Relaxed structures: Fm-3m YP(100) on Pm-3n V3Si(100)

5 cells of YP(100) on 4 of V3Si(100), with [031] along [010]; the film is strained by +4.3% and +4.3% in the plane and −1.0% along its normal. The learned potential PET-MAD placed the film on the substrate, for up to three pairs of terminations. DFT then relaxed up to 6 Å on each side of the interface, with the rest of the substrate held and the rest of the film rigid, and the same atoms of each slab alone.

The interface (25 P, 20 Si, 60 V and 25 Y atoms), relaxed in r2SCAN+rVV10:
130
Lattice="9.3469 0 0 0 9.3469 0 0 0 38.4" pbc="T T F"
V 4.671 2.335 7.274
V 9.344 2.335 7.274
V 4.671 7.009 7.274
V 9.344 7.009 7.274
Si -0.001 0.001 8.364
Si 4.673 0.001 8.364
V 2.336 1.22 8.416
V 7.01 1.22 8.416
V 2.337 3.453 8.405
V 7.01 3.453 8.405
Si -0.001 4.674 8.364
Si 4.673 4.674 8.364
V 2.336 5.893 8.416
V 7.01 5.893 8.416
V 2.337 8.127 8.405
V 7.01 8.127 8.405
V 0.002 2.338 9.41
V 4.675 2.338 9.41
V 0.002 7.012 9.41
V 4.675 7.012 9.41
V 1.18 0.002 10.683
V 3.498 0.002 10.683
V 5.853 0.002 10.683
V 8.171 0.002 10.683
Si 2.338 2.34 10.711
Si 7.011 2.34 10.711
V 1.18 4.676 10.683
V 3.498 4.676 10.683
V 5.853 4.676 10.683
V 8.171 4.676 10.683
Si 2.338 7.013 10.711
Si 7.011 7.013 10.711
V 0.002 2.337 11.848
V 4.676 2.337 11.848
V 0.002 7.01 11.848
V 4.676 7.01 11.848
Si 4.675 0.012 12.977
Si 9.341 0.007 12.986
V 2.329 1.158 13.008
V 7.002 1.186 13.018
V 2.346 3.517 13.024
V 7.012 3.514 13.028
Si 0.004 4.667 13.019
Si 4.684 4.668 13.023
V 2.349 5.813 13.008
V 7.018 5.82 12.999
V 2.333 8.197 13.004
V 7.015 8.198 12.998
V 4.669 2.34 14.208
V 9.333 2.334 14.205
V 0.012 7.012 14.165
V 4.688 7.018 14.174
V 5.84 0.023 15.287
V 8.156 0.025 15.284
Si 2.321 2.302 15.338
V 1.194 4.662 15.326
Si 2.361 6.992 15.327
Si 7.028 7.038 15.274
V 1.133 9.323 15.296
V 3.497 9.331 15.25
Si 6.997 2.361 15.388
V 3.535 4.627 15.369
V 5.867 4.679 15.364
V 8.229 4.7 15.395
V 4.745 6.952 16.59
V 0.042 7.055 16.598
V 4.634 2.292 16.744
V 9.29 2.37 16.667
Si 4.608 9.252 17.389
Si 9.253 0.031 17.477
V 2.195 1.046 17.598
V 2.333 3.378 17.631
Si 0.165 4.728 17.632
Si 4.682 4.675 17.599
V 2.454 5.869 17.642
V 7.209 5.956 17.552
V 6.982 8.145 17.616
V 2.368 8.168 17.63
V 6.836 1.154 17.687
V 7.071 3.646 17.683
P 5.35 2.905 19.133
P 8.197 5.074 19.84
P 1.651 1.809 19.906
P 2.786 7.144 19.898
Y 0.029 7.74 19.923
P 6.821 8.981 19.942
Y 5.546 6.289 19.968
Y 4.114 0.538 20.083
Y 8.19 2.197 20.09
Y 1.754 4.543 20.274
P 0.183 8.006 22.733
P 4.001 0.563 22.808
Y 1.259 1.486 22.769
P 7.702 2.401 22.779
Y 8.479 5.216 22.789
P 5.741 6.127 22.75
Y 2.96 7.123 22.785
Y 6.789 8.951 22.78
Y 4.905 3.344 22.851
P 2.099 4.308 22.868
Y 3.944 0.547 25.577
P 1.14 1.482 25.577
Y 7.683 2.417 25.577
P 4.879 3.352 25.577
Y 2.075 4.286 25.577
P 8.618 5.221 25.577
Y 5.814 6.156 25.577
P 3.01 7.09 25.577
Y 0.205 8.025 25.577
P 6.748 8.96 25.577
P 3.943 0.548 28.37
Y 1.144 1.483 28.404
P 7.681 2.417 28.37
Y 4.882 3.352 28.404
P 2.073 4.286 28.37
Y 8.621 5.222 28.404
P 5.812 6.156 28.37
Y 3.013 7.091 28.404
P 0.204 8.025 28.37
Y 6.752 8.96 28.404
Y 3.946 0.547 31.088
Y 7.685 2.417 31.088
Y 2.077 4.286 31.088
Y 5.816 6.155 31.088
Y 0.207 8.025 31.088
P 1.145 1.483 31.212
P 4.883 3.352 31.212
P 8.622 5.221 31.212
P 3.014 7.091 31.212
P 6.753 8.96 31.212

The strained slab of Fm-3m YP(100) alone (25 P and 25 Y atoms), relaxed in r2SCAN+rVV10:
50
Lattice="9.3469 0 0 0 9.3469 0 0 0 25.6" pbc="T T F"
P 1.187 1.504 7.171
P 4.926 3.373 7.171
P 8.664 5.242 7.171
P 3.056 7.112 7.171
P 6.795 8.981 7.171
Y 3.99 0.569 7.294
Y 7.729 2.438 7.294
Y 2.121 4.307 7.294
Y 5.859 6.177 7.294
Y 0.251 8.046 7.294
P 3.99 0.569 10.006
Y 1.186 1.503 9.986
P 7.729 2.438 10.006
Y 4.925 3.373 9.986
P 2.121 4.308 10.006
Y 8.664 5.242 9.986
P 5.859 6.177 10.006
Y 3.055 7.111 9.986
P 0.251 8.046 10.006
Y 6.794 8.981 9.986
Y 3.99 0.569 12.8
P 1.185 1.504 12.8
Y 7.728 2.438 12.8
P 4.924 3.373 12.8
Y 2.12 4.308 12.8
P 8.663 5.243 12.8
Y 5.859 6.177 12.8
P 3.055 7.112 12.8
Y 0.251 8.047 12.8
P 6.794 8.981 12.8
P 3.988 0.569 15.593
Y 1.189 1.505 15.627
P 7.727 2.439 15.593
Y 4.928 3.374 15.627
P 2.119 4.308 15.593
Y 8.667 5.243 15.627
P 5.857 6.177 15.593
Y 3.058 7.113 15.627
P 0.249 8.047 15.593
Y 6.797 8.982 15.627
Y 3.992 0.569 18.311
Y 7.73 2.438 18.311
Y 2.122 4.308 18.311
Y 5.861 6.177 18.311
Y 0.253 8.046 18.311
P 1.19 1.504 18.434
P 4.929 3.374 18.434
P 8.668 5.243 18.434
P 3.059 7.112 18.434
P 6.798 8.982 18.434

The interface (25 P, 20 Si, 60 V and 25 Y atoms), relaxed in r2SCAN+rVV10:
130
Lattice="9.3469 0 0 0 9.3469 0 0 0 38.4" pbc="T T F"
Si 2.333 2.335 7.483
Si 7.007 2.335 7.483
V 1.043 4.669 7.502
V 3.626 4.669 7.503
V 5.717 4.669 7.502
V 8.299 4.669 7.503
Si 2.333 7.008 7.483
Si 7.007 7.008 7.483
V 1.043 9.342 7.502
V 3.626 9.343 7.503
V 5.717 9.342 7.502
V 8.299 9.343 7.503
V 4.672 2.336 8.465
V 9.345 2.336 8.465
V 4.672 7.01 8.465
V 9.345 7.01 8.465
V 2.335 3.516 9.75
V 7.008 3.516 9.75
V 2.335 8.189 9.75
V 7.008 8.189 9.75
V 2.332 1.154 9.753
V 7.006 1.154 9.753
Si 4.671 4.672 9.781
Si 9.345 4.672 9.781
V 2.332 5.828 9.753
V 7.006 5.828 9.753
Si 4.671 9.345 9.781
Si 9.345 9.345 9.781
V 0.001 2.336 10.877
V 4.674 2.336 10.877
V 0.001 7.009 10.877
V 4.674 7.009 10.877
V 1.168 0 12.055
V 3.505 0 12.055
V 5.842 0 12.055
V 8.179 0 12.055
Si 2.337 2.337 12.055
Si 7.01 2.337 12.055
V 1.168 4.673 12.055
V 3.505 4.673 12.055
V 5.842 4.673 12.055
V 8.179 4.673 12.055
Si 2.337 7.01 12.055
Si 7.01 7.01 12.055
V 0.004 2.346 13.235
V 4.678 2.316 13.216
V 4.668 7.03 13.216
V 9.342 7.001 13.234
Si 4.673 4.673 14.302
Si 0.001 -0.001 14.412
V 2.34 1.163 14.396
V 7.019 1.166 14.402
V 2.327 3.514 14.36
V 7.044 3.466 14.4
Si 0.001 4.671 14.43
V 7.019 5.83 14.355
V 2.305 5.879 14.399
V 2.328 8.179 14.404
V 7.007 8.184 14.397
Si 4.673 9.346 14.421
V 4.726 2.333 15.549
V 4.621 7.012 15.547
V 9.265 7.024 15.649
V 0.085 2.319 15.652
Si 2.482 2.437 16.616
V 5.796 4.585 16.553
V 3.559 4.756 16.562
Si 6.865 6.902 16.613
Si 7.12 2.282 16.699
Si 2.231 7.065 16.699
V 5.835 0.02 16.801
V 1.128 0.109 16.768
V 1.194 4.691 16.777
V 8.16 4.652 16.777
V 8.21 9.235 16.751
V 3.507 9.324 16.805
V 4.819 2.369 17.788
V 4.536 6.975 17.79
V 0.326 2.538 17.901
V 9.027 6.846 17.888
P 2.237 1.135 18.836
P 7.085 8.195 18.812
P 0.014 4.698 19.037
Y 7.796 1.546 19.613
Y 6.531 5.365 19.647
Y 1.569 7.741 19.625
Y 2.832 3.953 19.658
Y 4.67 9.34 19.862
P 5.41 2.785 19.963
P 3.959 6.533 19.964
P 8.43 1.802 22.39
P 0.927 7.512 22.396
Y 1.856 0.945 22.55
P 2.735 3.719 22.464
Y 0.007 4.661 22.472
P 6.625 5.597 22.46
Y 5.61 2.787 22.599
Y 3.753 6.529 22.599
Y 7.499 8.371 22.553
P 4.679 9.332 22.567
P 1.875 0.919 25.297
Y 8.418 1.854 25.297
P 5.614 2.789 25.297
Y 2.81 3.724 25.297
P 0.006 4.658 25.297
Y 6.549 5.593 25.297
P 3.745 6.528 25.297
Y 0.941 7.462 25.297
P 7.483 8.397 25.297
Y 4.679 9.332 25.297
Y 1.879 0.92 28.123
P 8.417 1.854 28.09
Y 5.618 2.79 28.123
P 2.808 3.724 28.09
Y 0.009 4.659 28.123
P 6.547 5.593 28.09
Y 3.748 6.528 28.123
P 0.939 7.462 28.09
Y 7.487 8.398 28.123
P 4.678 9.332 28.09
Y 8.42 1.854 30.808
Y 2.812 3.723 30.808
Y 6.551 5.593 30.808
Y 0.943 7.462 30.808
Y 4.681 9.332 30.808
P 1.88 0.92 30.931
P 5.618 2.789 30.931
P 0.01 4.659 30.931
P 3.749 6.528 30.931
P 7.488 8.397 30.931
